Relaxed crystal structures

Ni2HgCd (Fdd2), relaxed in r2SCAN:
{"group": "Fdd2", "cell": {"a": 11.415, "b": 11.393, "c": 11.401}, "sites": [["Hg", "16b", 0.3058, 0.0023, 0], ["Cd", "16b", 0.0001, 0.2998, -0.0006], ["Hg", "8a", 0, 0, 0.3003], ["Cd", "8a", 0, 0, 0.698], ["Ni", "16b", 0.1249, 0.1258, 0.1232], ["Ni", "16b", 0.9231, 0.9229, 0.9218], ["Ni", "16b", 0.3264, 0.3266, 0.325]]}
